Relaxed surfaces of KNaZnP2O7 (P21/c)

Miller indices refer to the conventional cell with roughly a = 7.5 Å, b = 7.4 Å, c = 14.8 Å, beta = 120.5°. A slab's termination, or an adsorbate's site, needn't be the most stable one. Unless it was free, the lattice is the bulk crystal's, which may come from another functional.

A (001) slab (4 K, 4 Na, 28 O, 8 P and 4 Zn atoms), relaxed in r2SCAN with the first 20 atoms held:
48
Lattice="7.2775 0 0 0 7.4313 0 0 0 27.3481" pbc="T T F"
O 5.36 4.132 11.448
O 3.484 6.73 11.374
O 2.317 3.778 11.762
O 1.034 6.762 12.115
Zn 3.783 4.973 12.167
Na 0.18 4.639 12.267
K 5.778 0.7 12.401
P 2.084 2.408 12.415
O 0.718 2.332 13.033
O 3.245 1.99 13.316
O 4.032 5.441 14.032
O 6.56 5.099 14.315
P 5.194 5.023 14.934
K 1.499 6.732 14.947
Na 7.097 2.793 15.081
O 6.244 0.669 15.233
Zn 3.495 2.459 15.181
O 4.961 3.654 15.587
O 1.917 3.3 15.9
O 3.794 0.701 15.974
O 6.963 1.412 7.919
O 4.361 1.174 8.035
K 2.076 2.499 8.551
P 5.712 1.175 8.689
Na 3.816 6.447 8.768
O 4.426 4.311 9.074
Zn 7.272 6.197 9.399
O 6.962 4.352 9.55
O 5.802 7.296 9.561
O 1.721 6.913 9.652
O 5.663 2.252 9.942
P 5.543 3.837 9.946
O 2.14 1.403 11.137
P 2.069 7.224 11.128
P 5.208 0.207 16.221
O 5.137 6.028 16.211
P 1.735 3.594 17.402
O 1.614 5.179 17.406
O 5.557 0.518 17.696
O 1.476 0.135 17.788
O 0.316 3.079 17.798
Zn 0.005 1.234 17.95
O 2.851 3.12 18.274
Na 3.461 0.984 18.58
P 1.566 6.257 18.659
K 5.201 4.932 18.797
O 2.916 6.257 19.313
O 0.314 6.02 19.429

A (012) slab (12 K, 12 Na, 84 O, 24 P and 12 Zn atoms), relaxed in r2SCAN with the first 52 atoms held:
144
Lattice="7.4313 0 0 0.1496 19.1885 0 0 0 29.7641" pbc="T T F"
K 6.732 5.212 12.082
K 4.49 10.387 12.522
K 3.091 14.321 12.5
K 0.7 0.308 12.939
O 7.09 15.259 12.95
O 5.441 2.695 13.039
O 3.3 5.516 13.077
O 3.09 7.978 13.238
O 1.458 12.228 13.465
Zn 2.459 3.851 13.56
Zn 1.332 8.721 13.645
Na 6.583 13.134 13.695
O 5.201 6.809 13.932
Na 4.788 18.135 13.932
P 3.582 6.725 13.975
O 0.137 7.345 14.293
P 7.372 15.964 14.28
O 0.701 4.141 14.356
O 4.46 12.586 14.367
O 1.56 15.909 14.357
O 6.912 17.389 14.373
P 5.023 2.401 14.48
O 3.654 3.003 14.823
P 1.382 11.595 14.824
O 5.099 0.962 14.901
P 6.199 7.594 14.94
O 5.781 9.063 14.867
O 1.8 10.126 14.897
O 3.927 16.185 14.941
O 2.482 18.226 14.863
P 2.558 16.787 15.284
O 0.669 1.8 15.391
O 6.021 3.28 15.407
O 3.121 6.603 15.397
O 6.88 15.047 15.408
P 0.209 3.224 15.485
O 7.444 11.843 15.471
Na 2.793 1.053 15.832
O 2.38 12.379 15.832
P 3.999 12.464 15.789
Na 0.998 6.054 16.069
Zn 6.249 10.467 16.119
Zn 5.122 15.337 16.204
O 6.123 6.961 16.299
O 4.491 11.21 16.526
O 4.281 13.672 16.687
O 2.14 16.494 16.725
O 0.491 3.929 16.814
K 6.881 18.881 16.825
K 3.091 8.801 17.242
K 4.49 4.867 17.265
K 0.849 13.976 17.682
K 3.906 16.156 8.015
O 3.232 11.152 8.124
O 6.89 1.697 8.153
O 2.996 13.674 8.218
O 5.793 7.581 8.268
K 0.429 5.809 8.52
O 1.478 17.254 8.669
P 3.478 12.406 8.943
Na 6.733 18.797 9
Zn 2.638 9.645 9.053
O 5.063 12.483 9.091
Na 4.673 4.477 9.276
Zn 1.509 14.055 9.427
P 7.21 2.325 9.467
O 7.405 13.014 9.506
O 1.412 2.312 9.577
P 5.191 7.696 9.62
O 6.754 3.757 9.685
O 3.781 8.355 9.722
O 0.859 9.608 9.654
O 4.638 18.007 9.665
O 2.348 4.626 10.001
P 6.027 13.225 10.149
O 5.602 14.69 10.149
P 1.417 16.995 10.139
O 3.783 2.619 10.226
O 2.825 12.379 10.33
O 5.108 6.41 10.409
P 2.384 3.189 10.485
O 6.08 8.768 10.526
O 1.857 15.554 10.498
O 6.763 1.402 10.642
O 0.725 7.302 10.75
P 0.237 8.719 10.754
O 7.496 17.346 10.762
O 2.426 17.945 10.963
P 4.048 18.01 11.044
Na 2.862 6.565 11.084
Na 0.815 11.591 11.302
Zn 5.013 1.724 11.398
Zn 6.208 16.058 11.422
O 5.951 12.524 11.48
O 4.137 0.059 11.899
O 1.93 2.972 11.932
O 4.463 16.782 11.879
O 0.428 9.466 12.087
O 7.153 9.722 17.678
O 5.651 16.217 17.832
O 3.118 2.407 17.885
O 3.444 19.129 17.865
Zn 1.373 3.13 18.342
O 1.63 6.664 18.284
Zn 2.568 17.465 18.366
Na 6.766 7.598 18.462
P 3.533 1.178 18.72
Na 4.719 12.623 18.68
O 5.155 1.243 18.801
O 0.085 1.842 19.002
P 7.343 10.47 19.01
O 6.856 11.887 19.014
O 0.818 17.787 19.122
O 1.501 10.421 19.238
O 5.724 3.634 19.266
P 5.197 15.999 19.279
O 4.756 6.81 19.434
O 2.473 12.779 19.355
O 3.798 16.569 19.538
P 6.163 2.193 19.626
O 1.979 4.499 19.615
P 1.554 5.963 19.615
O 5.233 14.562 19.763
O 3.8 10.834 20.042
O 2.943 1.181 20.099
O 6.722 9.58 20.11
P 2.39 11.492 20.144
O 0.826 15.431 20.079
O 6.169 16.877 20.187
Zn 6.072 5.134 20.337
O 0.176 6.175 20.258
P 0.371 16.864 20.297
Na 2.908 14.712 20.489
O 2.518 6.705 20.673
Zn 4.943 9.543 20.711
Na 0.848 0.392 20.764
P 4.102 6.783 20.821
O 6.103 1.934 21.095
K 7.152 13.38 21.244
O 4.585 5.514 21.546
O 1.788 11.607 21.497
O 4.349 8.037 21.64
O 0.691 17.491 21.611
K 3.675 3.032 21.749

A (110) slab (12 K, 12 Na, 84 O, 24 P and 12 Zn atoms), relaxed in r2SCAN with the first 72 atoms held:
144
Lattice="10.4012 0 0 5.1988 13.502 0 0 0 31.4092" pbc="T T F"
O 7.191 4.764 12.078
O 2.938 2.884 12.314
K 6.748 12.543 12.278
O 7.837 9.874 12.352
O 10.101 8.72 12.595
O 3.644 9.439 12.599
O 6.108 2.635 12.728
Zn 4.403 1.766 12.956
P 1.586 2.867 13.039
O 14.399 11.957 12.959
P 6.541 4.01 13.246
Na 3.385 5.253 13.245
Na 12.215 8.249 13.349
P 9.059 9.492 13.348
O 1.201 1.545 13.635
P 14.014 10.635 13.555
Zn 11.197 11.736 13.638
O 9.492 10.867 13.866
O 11.956 4.063 13.995
O 5.499 4.782 13.999
O 7.763 3.628 14.242
K 8.852 0.959 14.316
O 12.662 10.618 14.28
O 8.409 8.738 14.517
O 8.947 5.788 14.712
K 5.803 7.538 14.74
O 4.705 10.203 14.674
O 11.357 13.272 14.81
O 4.231 1.431 14.853
O 3.086 6.786 14.91
O 6.363 12.099 15.041
P 8.432 4.53 15.411
Na 2.121 0.614 15.518
O 11.336 7.914 15.511
P 5.047 0.402 15.648
Zn 9.456 7.459 15.554
P 5.461 11.138 15.761
O 9.574 3.626 15.898
Zn 11.453 4.082 15.855
Na 8.387 10.926 15.891
P 12.477 7.01 15.998
O 9.344 12.943 16.368
O 7.423 4.754 16.499
O 6.277 10.109 16.556
O 14.751 11.77 16.599
O 5.803 1.337 16.736
K 4.705 4.002 16.67
O 11.963 5.752 16.697
O 2.099 2.802 16.893
O 8.248 0.922 17.129
K 12.057 10.581 17.093
O 13.147 7.912 17.167
O 5.009 6.758 17.41
O 8.953 7.477 17.414
O 1.016 0.673 17.544
O 9.307 9.995 17.774
Zn 14.911 13.306 17.771
P 6.895 0.905 17.854
P 1.449 2.048 18.061
Na 8.694 3.291 18.06
Na 7.123 6.287 18.164
P 3.967 7.53 18.164
P 8.922 8.673 18.37
O 11.709 13.085 18.45
Zn 6.105 9.774 18.453
O 4.4 8.905 18.681
O 6.864 2.101 18.81
O 10.809 2.82 18.814
O 2.671 1.666 19.057
O 7.57 8.656 19.095
K 8.959 12.5 19.131
O 3.317 6.776 19.332
O 8.716 11.542 7.7
O 5.72 10.439 7.875
Na 7.713 9.525 7.96
O 5.181 12.91 8.236
O 2.961 0.382 8.685
Zn 1.054 0.802 8.766
P 5.537 11.537 8.842
P 8.392 12.382 8.862
K 3.476 3.083 9.62
O 7.036 11.858 9.602
O 0.936 2.369 9.702
O 3.449 5.575 9.78
O 3.246 8.112 10
O 8.691 9.157 9.994
O 4.593 11.279 10.022
O 9.522 12.176 9.976
O 9.191 3.649 10.185
K 11.255 9.376 10.249
O 5.969 0.645 10.255
O 6.254 9.125 10.544
Na 7.299 2.476 10.692
P 10.144 2.614 10.674
P 3.247 6.726 10.725
Zn 4.39 9.427 10.762
Na 13.585 12.837 10.949
P 7.652 8.875 11.032
P 10.396 13.098 10.997
O 9.496 1.315 11.119
Zn 6.239 6.347 11.538
O 12.421 6.64 11.636
O 7.752 7.45 11.611
O 11.337 12.075 11.672
O 4.482 6.745 11.757
K 9.882 5.851 11.939
O 4.151 0.126 11.98
O 10.88 3.297 11.955
O 6.357 11.414 19.429
K 11.027 5.689 19.471
O 10.029 8.243 19.454
O 6.026 4.795 19.652
O 14.772 12.967 19.738
O 2.756 4.09 19.799
O 8.489 4.9 19.773
Zn 4.269 5.193 19.871
O 11.414 10.225 20.29
P 2.856 2.665 20.378
P 5.311 11.944 20.413
Na 12.523 12.205 20.46
Zn 6.119 2.113 20.647
P 7.261 4.814 20.684
P 10.765 8.926 20.735
Na 13.61 9.064 20.717
O 4.254 2.415 20.865
K 9.654 2.164 21.16
O 11.719 7.891 21.225
O 4.539 10.895 21.154
O 5.915 0.262 21.387
O 1.817 2.383 21.415
O 7.262 3.429 21.409
O 6.185 12.866 21.433
O 7.059 5.965 21.629
O 9.572 9.172 21.707
K 7.032 8.457 21.789
O 8.671 13.184 21.807
P 7.315 12.66 22.547
P 4.971 0.003 22.568
Zn 9.454 10.738 22.643
O 7.547 11.158 22.724
O 10.526 12.132 23.173
Na 2.795 2.015 23.45
O 4.788 1.101 23.535
O 6.99 13.5 23.709

A (110) slab (20 K, 20 Na, 140 O, 40 P and 20 Zn atoms), relaxed in r2SCAN with the first 72 atoms held:
240
Lattice="10.4012 0 0 5.1988 13.502 0 0 0 41.0395" pbc="T T F"
O 2.099 2.802 16.893
O 8.248 0.922 17.129
K 12.057 10.581 17.093
O 13.147 7.912 17.167
O 5.009 6.758 17.41
O 8.953 7.477 17.414
O 1.016 0.673 17.544
O 9.307 9.995 17.774
Zn 14.911 13.306 17.771
P 6.895 0.905 17.854
P 1.449 2.048 18.061
Na 8.694 3.291 18.06
Na 7.123 6.287 18.164
P 3.967 7.53 18.164
P 8.922 8.673 18.37
O 11.709 13.085 18.45
Zn 6.105 9.774 18.453
O 4.4 8.905 18.681
O 6.864 2.101 18.81
O 10.809 2.82 18.814
O 2.671 1.666 19.057
O 7.57 8.656 19.095
K 8.959 12.5 19.131
O 3.317 6.776 19.332
O 3.855 3.826 19.527
O 10.015 8.241 19.489
K 11.113 5.576 19.555
O 6.265 11.31 19.625
O 8.395 4.824 19.725
O 14.739 12.971 19.668
O 11.673 10.137 19.856
P 3.341 2.568 20.226
O 6.244 5.952 20.326
Na 12.629 12.154 20.333
Zn 4.364 5.497 20.369
P 5.154 11.942 20.464
P 10.771 9.176 20.576
O 4.482 1.664 20.713
Zn 6.361 2.12 20.67
Na 13.696 8.964 20.706
P 7.385 5.049 20.813
O 4.252 10.981 21.183
O 2.331 2.792 21.314
O 11.586 8.147 21.371
O 9.659 9.808 21.414
K 10.014 2.04 21.485
O 6.871 3.79 21.513
O 5.91 12.877 21.551
O 7.408 0.84 21.708
K 6.965 8.619 21.908
O 8.355 12.462 21.944
O 8.055 5.95 21.982
O 10.318 4.796 22.225
O 3.861 5.515 22.229
O 11.524 12.213 22.359
O 4.215 8.033 22.589
Zn 9.819 11.344 22.586
P 7.002 12.445 22.669
P 6.759 0.086 22.876
Na 3.602 1.329 22.875
Na 2.031 4.325 22.979
P 9.276 5.568 22.979
P 3.831 6.711 23.185
Zn 11.414 7.812 23.268
O 6.618 11.123 23.265
O 9.709 6.943 23.496
O 1.773 0.139 23.625
O 5.717 0.858 23.629
O 12.879 6.694 23.91
K 14.269 10.538 23.946
O 13.179 13.206 23.872
O 8.626 4.814 24.147
O 8.793 11.696 7.633
O 5.799 10.652 7.82
Na 7.772 9.655 7.948
O 5.279 13.1 8.311
O 3.05 0.531 8.659
Zn 1.163 0.997 8.813
P 5.666 11.707 8.841
P 8.492 12.531 8.806
O 7.171 11.978 9.578
O 1.046 2.622 9.662
K 3.688 3.211 9.764
O 8.954 8.905 9.799
O 9.644 12.308 9.894
O 3.482 8.138 10.12
O 4.783 11.389 10.057
O 5.85 0.934 10.223
O 9.274 3.844 10.212
O 4.494 5.765 10.249
O 6.499 9.09 10.244
K 11.455 9.54 10.22
P 10.226 2.774 10.623
Na 7.37 2.602 10.721
Zn 4.697 9.521 10.732
P 7.849 8.664 10.783
O 9.586 1.437 10.936
P 10.428 13.28 10.941
P 3.681 6.877 10.994
Na 13.765 12.94 10.98
Zn 6.169 6.212 11.327
O 7.795 7.229 11.317
O 12.754 6.413 11.571
O 11.471 12.319 11.562
K 9.999 5.913 11.944
O 4.16 0.142 11.976
O 10.913 3.349 11.985
O 6.975 4.624 12.069
O 8.07 9.625 12.094
O 4.67 7.221 12.186
O 2.966 2.883 12.328
O 14.047 9.897 12.358
K 6.827 12.436 12.435
O 10.387 8.737 12.625
O 6.194 2.429 12.858
Zn 4.389 1.748 13.041
P 1.604 2.864 13.053
O 14.413 12.293 13.129
P 9.218 9.466 13.223
P 6.492 3.865 13.304
Na 3.411 5.247 13.311
Na 12.524 8.246 13.307
P 14.014 10.895 13.507
Zn 11.187 11.851 13.477
O 1.217 1.528 13.618
O 9.499 10.915 13.652
O 1.607 4.03 14.045
O 5.419 4.55 14.092
O 7.8 3.647 14.235
O 12.653 10.762 14.2
K 8.811 1.073 14.413
O 8.532 8.768 14.41
O 4.691 10.298 14.582
O 8.939 5.816 14.732
K 5.728 7.524 14.758
O 11.321 13.305 14.764
O 4.171 1.425 14.927
O 3.08 6.761 14.941
O 6.444 12.057 15.096
P 8.431 4.552 15.42
Na 2.102 0.607 15.53
Zn 9.476 7.494 15.545
O 11.356 7.949 15.501
P 5.031 0.387 15.658
Na 8.43 10.872 15.803
P 5.473 11.115 15.75
O 9.573 3.651 15.914
Zn 11.455 4.093 15.877
P 12.46 7.018 16.009
O 9.374 12.89 16.381
O 7.405 4.755 16.495
O 6.218 10.008 16.512
O 14.783 11.764 16.601
O 5.805 1.323 16.736
K 4.695 3.964 16.71
O 11.91 5.779 16.715
O 9.217 1.837 24.324
K 6.03 3.652 24.329
O 4.92 6.293 24.303
O 11.543 9.354 24.438
O 3.321 2.862 24.544
O 9.706 11.11 24.527
O 6.55 8.228 24.659
P 8.667 0.598 25.03
O 11.554 3.965 25.125
Zn 9.672 3.523 25.162
Na 7.494 10.247 25.237
P 10.452 10.004 25.289
P 5.694 7.23 25.381
Zn 1.249 0.123 25.494
Na 8.624 7.009 25.509
O 14.97 13.169 25.539
P 2.294 3.064 25.619
O 9.481 9.062 25.943
O 7.645 0.855 26.099
O 6.555 6.191 26.113
K 4.998 0.092 26.281
O 1.786 1.8 26.307
O 4.604 7.813 26.275
O 11.234 10.82 26.457
K 12.315 6.543 26.626
O 7.392 12.35 26.629
O 2.926 3.969 26.805
O 13.673 10.356 26.839
O 5.307 3.066 26.948
O 9.119 3.586 26.995
O 9.509 6.088 27.422
O 6.426 10.203 27.388
P 12.311 10.223 27.533
Zn 4.738 9.268 27.563
Na 7.314 2.369 27.728
P 4.233 3.751 27.736
Na 13.802 12.872 27.733
P 6.706 11.652 27.817
O 11.913 8.826 27.91
P 9.122 4.752 27.987
Zn 6.337 5.869 27.999
O 4.532 5.187 28.182
O 5.537 12.381 28.415
K 9.098 8.683 28.605
O 7.759 4.733 28.712
O 12.279 11.221 28.681
O 6.056 0.395 28.854
O 7.855 11.493 28.945
O 3.751 2.992 28.97
K 0.727 1.703 29.095
O 10.214 4.267 29.054
O 6.566 7.474 29.063
O 8.373 1.203 29.469
O 4.453 8.799 29.478
O 2.93 0.387 29.723
Zn 4.556 1.405 29.712
P 7.045 0.739 30.046
O 11.54 6.179 30.104
P 5.497 7.838 30.098
Na 12.561 8.178 30.06
Na 3.355 5.014 30.318
Zn 11.228 11.597 30.307
P 8.075 12.455 30.256
P 10.901 4.842 30.417
O 6.231 1.851 30.79
O 1.452 3.772 30.827
O 4.876 6.682 30.817
K 4.469 11.578 30.82
O 9.425 12.028 30.796
O 12.442 12.98 30.919
O 11.141 9.729 30.983
O 6.28 8.81 31.146
O 6.971 12.213 31.24
K 7.038 4.405 31.276
O 9.679 4.994 31.377
O 8.753 9.14 31.462
Zn 9.563 6.619 32.226
P 7.432 8.588 32.233
P 10.258 9.411 32.198
O 7.675 7.085 32.38
O 10.645 8.018 32.728
Na 8.152 11.464 33.091
O 10.126 10.466 33.219
O 7.132 9.422 33.406

A (120) slab (16 K, 16 Na, 112 O, 32 P and 16 Zn atoms), relaxed in r2SCAN with the first 84 atoms held:
192
Lattice="14.4696 0 0 -6.9903 14.762 0 0 0 29.6922" pbc="T T F"
P 2.3 0.232 12.32
P 8.869 7.646 12.336
O -1.86 3.977 12.415
O 10.788 1.351 12.561
P 1.634 7.876 12.743
O -5.355 11.511 12.684
P 9.535 0.492 12.78
O 9.664 4.441 12.782
K 5.192 6.295 13.003
O 8.074 6.373 12.951
Zn 7.544 10.389 12.976
O -4.09 13.654 13.008
K -1.208 13.739 12.967
Na 3.55 2.783 13.062
O 2.012 4.468 13.139
Zn 11.039 3.15 13.227
Na -3.305 10.008 13.151
Zn 7.17 2.437 13.3
O 9.964 8.057 13.275
O 1.255 12.292 13.251
O 1.728 1.119 13.387
Na 0.055 10.341 13.376
Na 0.19 2.804 13.464
O 0.839 6.695 13.519
Zn 3.675 9.96 13.55
K 6.027 14.054 13.524
K -2.043 6.61 13.559
O 3.145 13.976 13.575
O 8.546 1.146 13.745
P 8.674 5.095 13.747
O 2.105 8.839 13.842
P -4.885 12.473 13.783
O 7.421 4.236 13.965
O 5.6 1.61 14.112
P 1.439 5.355 14.207
P 2.35 12.703 14.19
O 5.05 8.915 14.429
O 3.477 11.685 14.386
O -1.767 9.208 14.636
O -3.758 11.782 14.556
O -5.98 13.067 14.619
O 0.186 4.726 14.831
O 7.293 10.036 14.862
O 13.46 1.695 15.074
O 11.237 2.98 15.136
O 9.247 5.554 15.056
O 4.003 3.077 15.306
O 2.429 5.847 15.263
P 5.129 2.059 15.502
P 6.04 9.407 15.486
O 1.879 13.152 15.581
O 0.059 10.526 15.727
O 5.375 5.923 15.85
P 12.364 2.289 15.909
P -1.195 9.667 15.946
O -1.066 13.616 15.947
O 4.334 0.786 16.117
Zn 3.804 4.802 16.142
K 9.522 8.151 16.133
K 1.452 0.708 16.168
O 6.64 8.067 16.174
Na 7.29 11.958 16.228
Na 7.424 4.421 16.317
O 5.752 13.643 16.305
O 6.225 2.47 16.441
O -2.485 6.705 16.417
Zn 0.309 12.325 16.393
Na 10.785 4.754 16.541
Zn -3.56 11.612 16.466
O 5.468 10.294 16.553
Na 3.929 11.979 16.63
K 8.687 1.023 16.725
O 11.569 1.108 16.685
Zn -0.065 4.373 16.716
O -0.594 8.389 16.741
K 2.287 8.467 16.69
P 5.845 6.886 16.949
O -2.184 10.321 16.911
P -2.056 14.27 16.913
O 12.835 3.251 17.008
O -3.309 13.411 17.131
O 9.34 10.785 17.278
P -1.39 7.116 17.356
P 5.179 14.53 17.372
O -0.514 12.833 8.325
O 7.092 6.398 8.48
O -2.851 14.04 8.615
O 4.567 5.756 8.801
O 4.16 14.101 8.87
O -2.717 6.209 9.042
O -0.152 6.754 9.133
P -1.67 13.207 9.167
O 6.704 13.584 9.23
P 5.953 5.936 9.353
O 5.308 2.262 9.56
K 9.236 4.88 9.563
O -0.8 10.015 9.682
O -2.497 11.867 9.66
P 5.257 13.591 9.743
O 6.538 4.412 9.811
P -1.394 6.145 9.787
Na 7.396 8.267 9.799
K -5.367 12.293 9.78
Zn 4.318 0.697 9.929
Na 7.331 0.766 10.036
O 5.933 9.934 10.066
K 1.781 12.365 10.118
Na 10.727 1.11 10.225
O 11.53 3.164 10.246
O -0.922 4.68 10.177
Zn -0.123 8.352 10.227
O 4.723 12.125 10.183
K 2.557 5 10.299
Zn -3.381 7.756 10.315
Na 4.226 8.185 10.323
O -3.212 9.653 10.435
O -1.227 13.973 10.445
P -1.979 10.592 10.471
Zn 14.096 0.455 10.581
P 5.808 3.271 10.62
O 5.914 6.751 10.65
O 9.387 7.183 10.948
O -0.585 2.361 10.957
P 12.802 3.458 10.968
P 5.27 10.868 11.029
O -1.655 6.993 11.076
O 5.369 14.423 11.059
O -5.722 14.507 11.287
O 6.955 2.555 11.377
O 8.952 0.054 11.455
O 4.738 3.838 11.509
O 3.503 0.875 11.645
O 3.981 10.246 11.615
O 2.714 7.279 11.885
O -1.638 11.004 11.878
O 0.562 8.62 11.952
O 7.792 8.689 12.102
O 6.161 11.445 12.135
O 1.319 3.317 17.557
O -0.313 6.073 17.591
O 6.917 6.142 17.741
O 9.117 3.758 17.814
O 4.766 7.483 17.807
O 3.977 13.887 18.048
O 3.498 4.515 18.077
O 2.741 10.924 18.183
O -1.473 14.708 18.237
O 0.524 12.207 18.315
O 13.201 0.255 18.405
O 2.111 0.339 18.633
O 9.134 7.769 18.616
P 2.209 3.894 18.664
O -1.907 7.579 18.744
P -5.323 11.304 18.724
O 8.064 12.4 18.736
O 1.565 8.011 19.043
P 1.671 11.491 19.073
Zn -6.617 14.307 19.112
O 8.706 0.789 19.248
P 9.458 4.17 19.221
O 10.691 5.109 19.257
Na 3.253 6.577 19.369
Zn 10.861 7.006 19.377
K 4.922 9.762 19.394
O -4.051 11.598 19.446
O 2.756 2.637 19.51
Zn 7.603 6.41 19.465
O 8.401 10.082 19.515
Na -3.248 13.652 19.467
K 5.698 2.397 19.574
O 1.547 4.828 19.626
Na 0.148 13.996 19.657
Zn 3.161 14.065 19.763
P 2.223 1.171 19.949
K 12.846 2.469 19.912
Na 0.083 6.495 19.893
P 8.873 8.617 19.905
O 0.941 10.35 19.881
O 9.976 2.895 20.032
O 8.279 4.747 20.01
K -1.756 9.882 20.129
O 2.171 12.5 20.132
P 1.527 8.826 20.34
O 0.775 1.178 20.463
P 9.149 1.555 20.525
O 7.632 8.008 20.559
O 10.196 8.552 20.65
O 3.32 0.661 20.822
O 2.912 9.006 20.891
O 10.331 0.721 21.077
O 0.387 8.364 21.213
O 7.994 1.929 21.367

A (11-2) slab (12 K, 12 Na, 84 O, 24 P and 12 Zn atoms), relaxed in r2SCAN:
144
Lattice="10.4012 0 0 -4.985 13.5824 0 0 0 29.8432" pbc="T T F"
O 4.565 1.642 7.874
O 1.815 4.255 8.223
K 8.859 1.199 8.365
O 6.501 9.252 8.393
Na 2.421 2.061 8.726
Na -1.611 5.725 8.8
K 0.974 8.182 8.827
O 3.345 12.239 8.896
O -1.767 7.95 9.028
P 5.207 1.835 9.199
O 5.958 3.29 9.179
O -0.044 11.361 9.302
O 3.737 7.375 9.424
P -2.847 8.89 9.445
Zn 4.927 8.853 9.399
O 6.42 0.884 9.475
Zn 1.345 12.606 9.49
P 1.453 4.672 9.606
O 8.397 3.444 9.734
O 0.4 5.754 9.743
O 1.058 0.414 9.83
O -2.195 10.289 9.908
O 6.928 5.393 10.042
P 6.994 3.871 10.242
O 3.86 10.157 10.305
P 3.635 11.667 10.277
O 4.245 1.83 10.368
O 2.811 5.247 10.363
O 1.177 3.435 10.496
P -0.739 10.664 10.481
P 3.318 6.702 10.745
O 6.71 8.441 10.69
O -0.02 9.434 10.949
O 4.98 12.25 10.905
P 0.233 0.151 11.05
Zn -0.613 3.077 11.074
O 9.469 1.126 11.247
O 2.445 12.011 11.175
Na 3.155 0.162 11.325
Zn 6.397 6.631 11.396
O 2.251 7.474 11.479
O 6.666 3.407 11.63
O -1.022 11.647 11.628
O 4.503 6.445 11.687
Na 2.076 9.713 11.825
K -0.397 7.044 12.146
O -3.91 13.558 12.322
K 3.645 3.481 12.421
K 6.827 0.782 12.514
O -0.852 4.172 12.653
O 7.369 6.477 13.064
K 6.056 10.389 13.099
O 4.016 0.853 13.353
Zn -0.69 11.023 13.46
Na 3.612 7.587 13.564
O 1.045 2.889 13.747
Na 7.439 4.059 13.667
O 1.159 10.652 13.739
O 3.51 9.887 13.761
P -0.028 3.955 13.929
O -1.763 9.438 13.861
Zn 0.83 0.984 13.976
O 0.78 5.356 14.053
P 6.795 6.857 14.439
O 5.698 7.876 14.407
P 2.461 10.659 14.516
O 3.235 5.41 14.599
O 2.887 12.227 14.576
P 3.661 0.264 14.681
O 9.471 0.529 14.656
O 6.456 2.304 14.726
O -1.244 12.321 14.779
O -0.93 3.787 15.117
O 1.786 7.353 15.065
O 2.292 0.682 15.245
O 6.457 5.562 15.187
P 1.865 5.827 15.162
O -2.346 7.447 15.268
P -1.92 9.015 15.328
O 5.245 11.798 15.436
P 4.148 12.817 15.405
O 4.747 0.736 15.79
P 5.555 2.136 15.914
Zn 4.697 5.107 15.867
O 2.304 10.236 15.982
O 4.481 3.203 16.096
O -0.617 9.022 16.104
O -2.969 9.787 16.082
Na 8.489 2.033 16.176
Na -3.07 12.086 16.279
Zn 1.231 8.65 16.383
O 1.511 5.238 16.49
K 4.887 9.285 16.744
O 3.574 13.196 16.78
O 6.379 1.919 17.19
K -1.3 5.309 17.33
K 1.881 2.611 17.422
O 4.451 6.116 17.521
K 0.939 12.629 17.697
Na -1.535 9.961 18.018
O 9.262 2.684 18.213
O 1.564 8.027 18.215
O -3.961 13.229 18.156
O -1.709 12.2 18.364
Zn 4.546 13.043 18.447
Na 2.372 5.93 18.518
O 6.459 4.966 18.596
O -1.904 7.662 18.668
Zn 6.139 3.015 18.769
P 5.294 5.94 18.793
O 5.962 7.424 18.938
O 0.561 10.24 18.894
P -2.776 12.972 19.098
O 4.233 11.233 19.153
O 4.35 2.656 19.347
P 1.281 9.01 19.362
O 2.716 0.844 19.48
O 1.282 4.261 19.475
O -3.319 9.517 19.538
P 8.934 2.22 19.601
P 7.308 8.007 19.566
O 9 0.699 19.802
O 2.737 9.385 19.935
O 4.468 5.678 20.014
O 5.127 0.338 20.1
O 7.531 2.647 20.11
P 4.073 1.42 20.237
O -0.893 5.208 20.368
Zn -0.803 7.068 20.353
P 3.389 10.783 20.398
Zn 6.016 10.821 20.444
O -3.196 12.299 20.419
O 0.586 8.313 20.541
P 0.32 4.257 20.645
O -0.431 2.801 20.665
O 2.309 11.724 20.816
O 7.598 7.435 20.948
Na 7.138 0.367 21.043
K -0.433 11.492 21.016
Na 3.106 4.031 21.117
O 4.442 10.422 21.45
K 7.068 4.893 21.478
O 3.712 1.836 21.621
O 0.962 4.449 21.969
